Relaxed crystal structures

Na2W2O7 (Cmc21), relaxed in r2SCANh:
{"group": "Cmc2_1", "cell": {"a": 3.785, "b": 26.625, "c": 5.447}, "sites": [["Na", "4a", 0, 0.0503, 0], ["Na", "4a", 0, 0.2151, 0.4534], ["W", "4a", 0, 0.3406, 0.4787], ["W", "4a", 0, 0.4446, 1.0044], ["O", "4a", 0, 0.0475, 0.5285], ["O", "4a", 0, 0.1467, 1.0035], ["O", "4a", 0, 0.2904, 0.6899], ["O", "4a", 0, 0.3065, 0.2079], ["O", "4a", 0, 0.3917, 0.8103], ["O", "4a", 0, 0.4101, 0.3067], ["O", "4a", 0, 0.4912, 0.7464]]}

Cd2V2O7 (C2/m), relaxed in r2SCANh:
{"group": "C2/m", "cell": {"a": 7.043, "b": 9.014, "c": 4.971, "beta": 103.16}, "sites": [["Cd", "4g", 0, 0.306, 0], ["V", "4i", 0.2261, 0, 0.4081], ["O", "2c", 0, 0, 0.5], ["O", "4i", 0.3939, 0, 0.7108], ["O", "8j", 0.2372, 0.1545, 0.2203]]}

Tb2Sn2O7 (Fd-3m), relaxed in r2SCANh:
{"group": "Fd-3m", "origin": 2, "cell": {"a": 10.39}, "sites": [["Tb", "16c", 0, 0, 0], ["Sn", "16d", 0.5, 0.5, 0.5], ["O", "8a", 0.125, 0.125, 0.125], ["O", "48f", 0.4133, 0.125, 0.125]]}

Pr2Zr2O7 (Fd-3m), relaxed in r2SCANh:
{"group": "Fd-3m", "origin": 2, "cell": {"a": 10.746}, "sites": [["Pr", "16c", 0, 0, 0], ["Zr", "16d", 0.5, 0.5, 0.5], ["O", "8a", 0.125, 0.125, 0.125], ["O", "48f", 0.4172, 0.125, 0.125]]}

Hg2Nb2O7 (Fd-3m), relaxed in r2SCANh:
{"group": "Fd-3m", "origin": 2, "cell": {"a": 10.449}, "sites": [["Hg", "16c", 0, 0, 0], ["Nb", "16d", 0.5, 0.5, 0.5], ["O", "8a", 0.125, 0.125, 0.125], ["O", "48f", 0.4351, 0.125, 0.125]]}

Bi2Pt2O7 (Fd-3m), relaxed in r2SCANh:
{"group": "Fd-3m", "origin": 2, "cell": {"a": 10.382}, "sites": [["Bi", "16c", 0, 0, 0], ["Pt", "16d", 0.5, 0.5, 0.5], ["O", "8a", 0.125, 0.125, 0.125], ["O", "48f", 0.4187, 0.125, 0.125]]}
